Relaxed crystal structures

Sn2TcO6 (P-31m), relaxed in r2SCAN:
{"group": "P-31m", "cell": {"a": 5.241, "c": 4.356}, "sites": [["Tc", "1a", 0, 0, 0], ["Sn", "2d", "1/3", "2/3", 0.5], ["O", "6k", 0.3299, 0, 0.2504]]}

Ge2ReO6 (P-31m), relaxed in r2SCANh:
{"group": "P-31m", "cell": {"a": 4.839, "c": 4.334}, "sites": [["Re", "1a", 0, 0, 0], ["Ge", "2d", "1/3", "2/3", 0.5], ["O", "6k", 0.3478, 0, 0.2658]]}

Fe2WO6 (P-31m), relaxed in r2SCAN:
{"group": "P-31m", "cell": {"a": 4.939, "c": 4.383}, "sites": [["W", "1a", 0, 0, 0], ["Fe", "2d", "1/3", "2/3", 0.5], ["O", "6k", 0.32, 0, 0.2511]]}
